Relaxed structures: P42/mnm MgSb2O6(100) on Pm-3m BaSnO3(100)

2 cells of MgSb2O6(100) on 5 of BaSnO3(100), with [010] along [012]; the film is strained by −0.4% and −0.9% in the plane and +0.8% along its normal. The learned potential PET-MAD placed the film on the substrate, for up to three pairs of terminations. DFT then relaxed up to 6 Å on each side of the interface, with the rest of the substrate held and the rest of the film rigid, and the same atoms of each slab alone.

The interface (25 Ba, 16 Mg, 171 O, 32 Sb and 25 Sn atoms), relaxed in r2SCAN+rVV10:
269
Lattice="4.1233 8.2465 0 -8.2465 4.1233 0 0 0 53.76" pbc="T T F"
O -2.065 2.06 7.446
O -6.188 6.183 7.446
O -2.065 6.183 7.446
O 2.059 6.183 7.446
O -2.065 10.307 7.446
Ba -8.245 4.122 7.571
Ba -4.122 4.122 7.571
Ba 0.001 4.122 7.571
Ba -4.122 8.245 7.571
Ba 0.001 8.245 7.571
Sn -2.063 2.059 9.486
O 0 2.06 9.507
O -6.184 4.122 9.507
O -2.061 4.122 9.507
Sn -6.186 6.183 9.486
O -4.123 6.183 9.507
Sn -2.063 6.183 9.486
O 0 6.183 9.507
Sn 2.061 6.183 9.486
O -6.184 8.245 9.507
O -2.061 8.245 9.507
O 2.062 8.245 9.507
O -4.123 10.307 9.507
Sn -2.063 10.306 9.486
O 0 10.307 9.507
O -2.063 2.062 11.556
Ba -4.126 4.12 11.585
Ba -0.003 4.12 11.585
O -6.186 6.185 11.556
O -2.063 6.185 11.556
O 2.061 6.185 11.556
Ba -4.126 8.244 11.585
Ba -0.002 8.244 11.585
Ba 4.121 8.244 11.585
O -2.063 10.309 11.556
O -4.123 2.062 13.619
Sn -2.062 2.062 13.619
O 0 2.062 13.619
O -6.185 4.123 13.619
O -2.062 4.123 13.619
O 2.062 4.123 13.619
Sn -6.185 6.185 13.619
O -4.123 6.185 13.619
Sn -2.062 6.185 13.619
O 0 6.185 13.619
Sn 2.062 6.185 13.619
O -2.062 8.247 13.619
O 2.062 8.246 13.619
O -4.123 10.308 13.619
Sn -2.062 10.308 13.619
Ba 0 0 15.681
O -2.062 2.062 15.681
Ba -4.123 4.123 15.681
Ba 0 4.123 15.681
O -6.185 6.185 15.681
O -2.062 6.185 15.681
O 2.062 6.185 15.681
Ba -4.123 8.246 15.681
Ba 0 8.246 15.681
O -2.062 10.308 15.681
O -4.123 2.062 17.743
Sn -2.062 2.062 17.743
O 0 2.062 17.743
O -6.185 4.123 17.743
O -2.062 4.123 17.743
O 2.062 4.123 17.743
Sn -6.185 6.185 17.743
O -4.123 6.185 17.743
Sn -2.062 6.185 17.743
O 0 6.185 17.743
Sn 2.062 6.185 17.743
O -2.062 8.247 17.743
O 2.062 8.246 17.743
O -4.123 10.308 17.743
Sn -2.062 10.308 17.743
Ba 0 0 19.804
O -2.062 2.062 19.804
Ba -4.123 4.123 19.804
Ba 0 4.123 19.804
O -6.185 6.185 19.804
O -2.062 6.185 19.804
O 2.062 6.185 19.804
Ba -4.123 8.246 19.804
Ba 0 8.246 19.804
O -2.062 10.308 19.804
O 2.015 8.197 21.747
O -4.106 2.077 21.755
O -6.216 4.144 21.831
O 2.01 4.146 21.846
O -4.125 6.225 21.785
Sn -2.098 6.199 21.822
Sn -2.049 1.995 21.882
O -0.004 2.067 21.857
O -2.05 4.151 21.931
Sn -6.208 6.212 21.862
Sn 2.038 6.186 21.907
O -2.061 8.205 21.867
O -4.137 10.27 21.87
Sn -2.062 10.296 21.876
O -0.069 6.197 22.001
Ba -4.178 4.154 23.65
O -2.058 1.747 23.894
Ba -0.098 4.078 23.941
O -6.035 6.329 23.9
Ba -0.03 8.306 23.861
O -1.981 10.192 23.887
O 2.102 6.214 24.004
Ba -4.217 8.419 23.956
Ba -4.026 12.21 24.027
O -2.702 6.338 24.368
O -0.311 6.345 25.527
O -0.05 2.046 25.626
O -5.898 4.254 25.576
O -3.323 3.017 25.725
O 1.818 4.13 25.833
Sn -6.296 6.208 25.948
Sn -1.94 1.644 26.146
Sn 1.604 6.091 26.197
O 2.489 7.915 26.152
Sn -2.246 6.337 26.297
Sn -5.091 2.721 26.569
O -2.754 10.28 26.926
O -4.393 6.313 26.995
O 0.085 9.213 27.069
O -1.733 4.745 27.243
O -6.787 5.503 27.826
O -2.152 7.743 27.781
O -5.086 9.55 27.822
O -1.556 2.3 28.041
O 0.71 6.591 27.996
O -4.348 3.743 28.163
Sb -3.302 9.467 28.585
Sb -0.336 8.093 28.659
Sb -2.4 3.897 28.811
Sb -5.112 5.497 28.796
Mg 0.287 2.576 28.884
Mg 2.406 6.833 29.02
O -1.441 9.58 29.43
O -3.318 5.529 29.584
O -3.939 11.098 29.605
O -0.639 4.174 29.694
O -6.056 7.012 29.658
O 1.377 8.427 29.654
O -3.792 8.321 30.136
O -5.813 4.291 30.245
O -0.908 6.918 30.191
O -0.298 1.398 30.323
O -3.007 2.81 30.318
O 1.779 5.566 30.365
Mg -4.878 2.617 31.051
Sb -7.55 4.016 31.127
Sb -0.038 5.405 31.128
Mg -2.746 6.8 31.09
Sb -2.104 1.271 31.163
Sb -5.509 8.155 31.153
O 0.941 3.893 32.004
O -1.784 5.227 32.03
O -4.592 6.641 32.023
O 3.001 7.983 31.971
O 0.257 9.342 32.033
O -2.54 10.746 32.02
O -1.513 2.5 32.587
O -4.211 3.899 32.594
O -6.937 5.216 32.581
O 0.539 6.639 32.57
O -2.147 8.033 32.586
O -4.856 9.351 32.567
Mg 0.319 2.644 33.475
Sb -2.421 4.012 33.476
Sb -5.188 5.396 33.473
Mg 2.381 6.767 33.475
Sb -0.359 8.135 33.476
Sb -3.126 9.52 33.473
O -0.684 4.167 34.403
O -3.413 5.493 34.37
O -6.108 6.878 34.4
O 1.377 8.29 34.403
O -1.351 9.616 34.37
O -4.046 11.002 34.4
O -0.32 1.37 34.924
O -3.017 2.753 34.89
O -5.838 4.167 34.891
O 1.742 5.493 34.924
O -0.955 6.876 34.89
O -3.777 8.291 34.891
Sb -2.095 1.274 35.821
Mg -4.835 2.644 35.818
Sb -7.575 4.012 35.817
Sb -0.033 5.397 35.821
Mg -2.774 6.767 35.818
Sb -5.514 8.136 35.817
O 0.957 3.915 36.712
O -1.769 5.244 36.749
O -4.593 6.654 36.745
O 3.019 8.038 36.712
O 0.292 9.367 36.749
O -2.531 10.777 36.745
O -1.499 2.534 37.232
O -6.925 5.242 37.234
O 0.563 6.657 37.232
O -4.863 9.365 37.234
O -4.197 3.914 37.267
O -2.135 8.037 37.267
Mg 0.319 2.644 38.162
Sb -2.421 4.012 38.163
Sb -5.188 5.396 38.16
Mg 2.381 6.767 38.162
Sb -0.359 8.135 38.163
Sb -3.126 9.52 38.16
O -0.684 4.167 39.09
O -3.413 5.493 39.057
O -6.108 6.878 39.087
O 1.377 8.29 39.09
O -1.351 9.616 39.057
O -4.046 11.002 39.087
O -0.32 1.37 39.611
O -3.017 2.753 39.577
O -5.838 4.167 39.578
O 1.742 5.493 39.611
O -0.955 6.876 39.577
O -3.777 8.291 39.578
Sb -2.095 1.274 40.507
Mg -4.835 2.644 40.505
Sb -7.575 4.012 40.504
Sb -0.033 5.397 40.507
Mg -2.774 6.767 40.505
Sb -5.514 8.136 40.504
O 0.947 3.9 41.379
O -1.781 5.229 41.421
O -4.6 6.637 41.418
O 3.009 8.023 41.379
O 0.28 9.352 41.421
O -2.538 10.76 41.418
O -1.518 2.508 41.957
O -4.203 3.906 41.993
O -6.935 5.214 41.957
O 0.543 6.631 41.957
O -2.142 8.03 41.993
O -4.873 9.337 41.957
Mg 0.309 2.623 42.836
Mg 2.37 6.746 42.836
Sb -2.419 4.03 42.866
Sb -5.174 5.408 42.864
Sb -0.357 8.154 42.866
Sb -3.113 9.531 42.864
O -0.626 4.211 43.708
O -3.373 5.566 43.745
O -6.104 6.951 43.707
O 1.435 8.335 43.708
O -1.311 9.689 43.745
O -4.043 11.074 43.707
O -2.927 2.873 44.374
O -5.793 4.307 44.375
O -0.865 6.997 44.374
O -3.731 8.431 44.375
O -0.252 1.493 44.49
O 1.809 5.616 44.49
Sb -2.135 1.201 45.206
Sb -7.604 3.933 45.208
Sb -0.074 5.324 45.206
Sb -5.542 8.056 45.208
Mg -4.851 2.611 45.34
Mg -2.789 6.734 45.34
O 0.98 3.963 46.181
O 3.042 8.086 46.181
O -1.557 5.49 46.314
O -4.523 6.965 46.314
O 0.505 9.613 46.314
O -2.461 11.089 46.314

The strained slab of P42/mnm MgSb2O6(100) alone (16 Mg, 96 O and 32 Sb atoms), relaxed in r2SCAN+rVV10:
144
Lattice="4.1233 8.2465 0 -8.2465 4.1233 0 0 0 32" pbc="T T F"
O -1.6 2.733 6.686
O -6.865 5.367 6.686
O 0.462 6.856 6.686
O -4.804 9.49 6.686
O -4.347 3.822 6.847
O -2.285 7.945 6.847
Mg 0.143 2.494 7.654
Mg 2.205 6.617 7.653
Sb -2.617 3.816 7.793
Sb -5.389 5.202 7.793
Sb -0.556 7.939 7.793
Sb -3.327 9.325 7.793
O -3.509 5.498 8.508
O -1.447 9.621 8.508
O -0.812 4.191 8.634
O -6.173 6.872 8.633
O 1.25 8.314 8.634
O -4.112 10.995 8.633
O -0.446 1.316 9.253
O -3.165 2.707 9.291
O -5.947 4.099 9.291
O 1.615 5.44 9.253
O -1.104 6.831 9.291
O -3.886 8.222 9.291
Sb -2.244 1.165 10.133
Sb -7.735 3.91 10.131
Sb -0.183 5.288 10.133
Sb -5.673 8.034 10.131
Mg -5.005 2.506 10.154
Mg -2.943 6.629 10.154
O 0.79 3.788 11.001
O -1.939 5.098 11.046
O -4.772 6.515 11.044
O 2.852 7.911 11.001
O 0.123 9.221 11.046
O -2.71 10.638 11.044
O -1.67 2.395 11.576
O -4.367 3.781 11.614
O -7.096 5.107 11.575
O 0.392 6.518 11.576
O -2.306 7.904 11.614
O -5.034 9.23 11.575
Mg 0.158 2.526 12.485
Sb -2.582 3.894 12.486
Sb -5.348 5.278 12.483
Mg 2.22 6.649 12.485
Sb -0.52 8.017 12.486
Sb -3.287 9.401 12.483
O -0.845 4.048 13.413
O -3.574 5.375 13.38
O -6.269 6.76 13.41
O 1.216 8.172 13.413
O -1.512 9.498 13.38
O -4.207 10.883 13.41
O -0.481 1.252 13.934
O -3.178 2.635 13.9
O -5.999 4.049 13.902
O 1.581 5.375 13.934
O -1.116 6.758 13.9
O -3.938 8.172 13.902
Sb -2.256 1.155 14.831
Mg -4.996 2.526 14.829
Sb -7.736 3.894 14.828
Sb -0.194 5.279 14.831
Mg -2.934 6.649 14.829
Sb -5.674 8.017 14.828
O 0.796 3.796 15.722
O 2.858 7.92 15.722
O -1.93 5.126 15.759
O -4.753 6.536 15.755
O 0.132 9.249 15.759
O -2.692 10.659 15.755
O -1.659 2.416 16.243
O -7.086 5.123 16.244
O 0.402 6.539 16.243
O -5.024 9.247 16.244
O -4.358 3.796 16.277
O -2.296 7.919 16.277
Mg 0.158 2.526 17.172
Sb -2.582 3.894 17.173
Sb -5.348 5.278 17.17
Mg 2.22 6.649 17.172
Sb -0.52 8.017 17.173
Sb -3.287 9.401 17.17
O -0.845 4.048 18.1
O -3.574 5.375 18.067
O -6.269 6.76 18.097
O 1.216 8.172 18.1
O -1.512 9.498 18.067
O -4.207 10.883 18.097
O -0.481 1.252 18.621
O -3.178 2.635 18.587
O -5.999 4.049 18.588
O 1.581 5.375 18.621
O -1.116 6.758 18.587
O -3.938 8.172 18.588
Sb -2.256 1.155 19.518
Mg -4.996 2.526 19.516
Sb -7.736 3.894 19.515
Sb -0.194 5.279 19.518
Mg -2.934 6.649 19.516
Sb -5.674 8.017 19.515
O 0.786 3.781 20.39
O -1.942 5.111 20.431
O -4.76 6.519 20.429
O 2.848 7.905 20.39
O 0.119 9.234 20.431
O -2.699 10.642 20.429
O -1.679 2.39 20.967
O -4.364 3.788 21.003
O -7.095 5.096 20.968
O 0.383 6.513 20.967
O -2.302 7.911 21.003
O -5.034 9.219 20.968
Mg 0.148 2.504 21.847
Mg 2.209 6.628 21.847
Sb -2.579 3.912 21.876
Sb -5.335 5.29 21.875
Sb -0.518 8.035 21.876
Sb -3.274 9.413 21.875
O -0.787 4.093 22.719
O -6.265 6.833 22.718
O 1.274 8.216 22.719
O -4.204 10.956 22.718
O -3.534 5.447 22.755
O -1.472 9.571 22.755
O -3.088 2.755 23.384
O -5.954 4.189 23.385
O -1.026 6.878 23.384
O -3.892 8.312 23.385
O -0.413 1.375 23.5
O 1.649 5.498 23.5
Sb -0.235 5.206 24.216
Sb -5.703 7.938 24.218
Sb 1.827 9.329 24.216
Sb -3.642 12.061 24.218
Mg -2.95 6.616 24.35
Mg -0.888 10.739 24.35
O 0.82 3.845 25.192
O 2.881 7.968 25.192
O -1.718 5.372 25.324
O -4.684 6.847 25.324
O 0.344 9.495 25.324
O -2.622 10.97 25.324

The interface (25 Ba, 16 Mg, 171 O, 32 Sb and 25 Sn atoms), relaxed in r2SCAN+rVV10:
269
Lattice="4.1233 8.2465 0 -8.2465 4.1233 0 0 0 53.76" pbc="T T F"
Sn -2.063 2.06 6.99
O -0.001 2.059 6.971
O -6.182 4.122 6.971
O -2.059 4.122 6.971
Sn -6.187 6.184 6.99
O -4.124 6.182 6.971
Sn -2.063 6.184 6.99
O -0.001 6.182 6.971
Sn 2.06 6.184 6.99
O -6.182 8.245 6.971
O -2.059 8.245 6.971
O 2.064 8.245 6.971
O -4.124 10.306 6.971
Sn -2.063 10.307 6.99
O -0.001 10.306 6.971
O -2.062 2.061 9.016
Ba -4.125 4.12 8.963
Ba -0.002 4.12 8.963
O -6.185 6.184 9.016
O -2.062 6.184 9.016
O 2.062 6.184 9.016
Ba -4.125 8.243 8.963
Ba -0.002 8.243 8.963
Ba 4.122 8.243 8.963
O -2.062 10.307 9.016
O -4.123 2.061 11.072
Sn -2.061 2.06 11.078
O 0.001 2.061 11.072
O -6.183 4.122 11.073
O -2.059 4.122 11.073
Sn -6.184 6.183 11.078
O -4.123 6.184 11.072
Sn -2.061 6.183 11.078
O 0.001 6.184 11.072
Sn 2.062 6.183 11.078
O -6.183 8.245 11.073
O -2.059 8.245 11.073
O 2.064 8.245 11.073
O -4.122 10.308 11.072
Sn -2.061 10.306 11.078
Ba 0 0 13.133
O -2.062 2.062 13.133
Ba -4.123 4.123 13.133
Ba 0 4.123 13.133
O -6.185 6.185 13.133
O -2.062 6.185 13.133
O 2.062 6.185 13.133
Ba -4.123 8.246 13.133
Ba 0 8.246 13.133
O -2.062 10.308 13.133
O -4.123 2.062 15.194
Sn -2.062 2.062 15.194
O 0 2.062 15.194
O -6.185 4.123 15.194
O -2.062 4.123 15.194
O 2.062 4.123 15.194
Sn -6.185 6.185 15.194
O -4.123 6.185 15.194
Sn -2.062 6.185 15.194
O 0 6.185 15.194
Sn 2.062 6.185 15.194
O -2.062 8.247 15.194
O 2.062 8.246 15.194
O -4.123 10.308 15.194
Sn -2.062 10.308 15.194
Ba 0 0 17.256
O -2.062 2.062 17.256
Ba -4.123 4.123 17.256
Ba 0 4.123 17.256
O -6.185 6.185 17.256
O -2.062 6.185 17.256
O 2.062 6.185 17.256
Ba -4.123 8.246 17.256
Ba 0 8.246 17.256
O -2.062 10.308 17.256
O -4.123 2.062 19.318
Sn -2.062 2.062 19.318
O 0 2.062 19.318
O -6.185 4.123 19.318
O -2.062 4.123 19.318
O 2.062 4.123 19.318
Sn -6.185 6.185 19.318
O -4.123 6.185 19.318
Sn -2.062 6.185 19.318
O 0 6.185 19.318
Sn 2.062 6.185 19.318
O -2.062 8.247 19.318
O 2.062 8.246 19.318
O -4.123 10.308 19.318
Sn -2.062 10.308 19.318
Ba 0 0 21.377
O -2.068 2.05 21.373
Ba -4.128 4.12 21.372
Ba 0.007 4.126 21.371
O -6.19 6.184 21.376
O -2.049 6.192 21.37
O 2.053 6.191 21.383
Ba 0.004 8.248 21.376
Ba -4.129 8.251 21.369
O -2.054 10.314 21.38
O -4.118 2.069 23.45
O 0.007 2.059 23.401
O -2.055 4.121 23.373
O 2.046 4.14 23.434
O -4.139 6.185 23.385
Sn -2.071 6.175 23.435
O -2.044 8.237 23.418
O 2.054 8.258 23.436
O -4.121 10.311 23.414
Sn -2.048 2.066 23.451
O -6.182 4.12 23.463
Sn -6.191 6.186 23.458
O 0.002 6.191 23.472
Sn 2.069 6.206 23.472
Sn -2.064 10.304 23.457
Ba -4.115 4.071 25.44
Ba 0.028 4.173 25.428
O -2.145 6.106 25.448
Ba -4.133 8.214 25.382
Ba -0.038 8.266 25.441
O -2.008 2.12 25.474
Ba -8.213 4.139 25.484
O -6.216 6.227 25.491
O 2.089 6.232 25.515
O -2.058 10.248 25.486
O -1.22 7.003 27.966
O -3.568 2.68 28.079
O -6.456 4.131 28.078
O -4.321 8.241 28.097
O -0.937 1.096 28.218
O 1.092 5.167 28.306
Sb -2.022 2.495 29.141
Mg -2.576 8.074 29.111
Mg -4.742 3.903 29.164
Sb -7.45 5.255 29.205
Sb 0.118 6.644 29.223
Sb -5.378 9.346 29.185
O -0.129 2.785 29.896
O 1.99 6.925 29.889
O -2.792 4.169 30.021
O -5.639 5.596 30.041
O -3.579 9.718 30.041
O -0.736 8.263 30.11
O -2.572 1.387 30.648
O -3.221 6.848 30.645
O -5.3 2.721 30.684
O -7.998 4.12 30.686
O -0.498 5.504 30.663
O -5.934 8.235 30.674
Mg 0.461 3.92 31.547
Sb -2.27 5.32 31.538
Sb -5.017 6.707 31.545
Mg 2.532 8.069 31.552
Sb -0.209 9.448 31.568
Sb -2.972 10.825 31.556
O -1.365 3.805 32.443
O -4.051 5.204 32.41
O -6.778 6.514 32.445
O -1.996 9.335 32.434
O -4.73 10.642 32.449
O 0.715 7.937 32.461
O -0.958 1.084 33.014
O -3.684 2.41 32.983
O -6.512 3.815 32.986
O 1.102 5.201 33.013
O -1.621 6.528 32.972
O -4.444 7.941 32.979
Sb -1.941 2.574 33.895
Mg -4.68 3.945 33.897
Sb -7.421 5.313 33.898
Sb 0.121 6.697 33.895
Mg -2.619 8.068 33.897
Sb -5.359 9.436 33.898
O -0.166 2.671 34.792
O -2.861 4.056 34.822
O -5.684 5.467 34.825
O 1.896 6.794 34.792
O -0.799 8.179 34.822
O -3.622 9.591 34.825
O -2.592 1.345 35.314
O -5.319 2.671 35.346
O -8.016 4.054 35.312
O -0.53 5.468 35.314
O -3.258 6.794 35.346
O -5.955 8.177 35.312
Mg 0.473 3.945 36.241
Sb -2.267 5.313 36.24
Sb -5.033 6.698 36.243
Mg 2.535 8.068 36.241
Sb -0.205 9.436 36.24
Sb -2.971 10.821 36.243
O -4.042 5.216 37.134
O -1.981 9.339 37.134
O -1.345 3.832 37.168
O -6.769 6.545 37.172
O 0.716 7.955 37.168
O -4.707 10.668 37.172
O -0.95 1.092 37.69
O -3.678 2.419 37.656
O -6.498 3.835 37.655
O 1.112 5.215 37.69
O -1.616 6.542 37.656
O -4.436 7.958 37.655
Sb -1.941 2.574 38.582
Mg -4.68 3.945 38.584
Sb -7.421 5.313 38.585
Sb 0.121 6.697 38.582
Mg -2.619 8.068 38.584
Sb -5.359 9.436 38.585
O -0.166 2.671 39.479
O -2.861 4.056 39.509
O -5.684 5.467 39.512
O 1.896 6.794 39.479
O -0.799 8.179 39.509
O -3.622 9.591 39.512
O -2.592 1.345 40.001
O -5.319 2.671 40.033
O -8.016 4.054 39.999
O -0.53 5.468 40.001
O -3.258 6.794 40.033
O -5.955 8.177 39.999
Mg 0.473 3.945 40.928
Sb -2.267 5.313 40.927
Sb -5.033 6.698 40.93
Mg 2.535 8.068 40.928
Sb -0.205 9.436 40.927
Sb -2.971 10.821 40.93
O -1.353 3.815 41.841
O -4.052 5.2 41.802
O -6.781 6.53 41.843
O 0.709 7.938 41.841
O -1.991 9.324 41.802
O -4.719 10.653 41.843
O -0.956 1.084 42.415
O -3.688 2.391 42.38
O -6.518 3.809 42.38
O 1.105 5.207 42.415
O -1.626 6.515 42.38
O -4.456 7.932 42.38
Sb -1.927 2.586 43.287
Mg -4.691 3.924 43.259
Sb -7.418 5.331 43.288
Sb 0.134 6.709 43.287
Mg -2.629 8.047 43.259
Sb -5.357 9.454 43.288
O -2.857 4.128 44.13
O -5.626 5.512 44.131
O -0.796 8.252 44.13
O -3.564 9.635 44.131
O -0.126 2.743 44.167
O 1.936 6.866 44.167
O -2.546 1.485 44.797
O -7.926 4.174 44.797
O -0.484 5.608 44.797
O -5.865 8.298 44.797
O -5.252 2.794 44.913
O -3.19 6.917 44.913
Sb -2.295 5.234 45.63
Sb -5.073 6.625 45.629
Sb -0.234 9.357 45.63
Sb -3.012 10.748 45.629
Mg 0.458 3.912 45.762
Mg 2.52 8.035 45.762
O -4.019 5.264 46.604
O -1.957 9.387 46.604
O -1.276 4.143 46.736
O -6.556 6.791 46.736
O 0.786 8.266 46.736
O -4.495 10.914 46.736
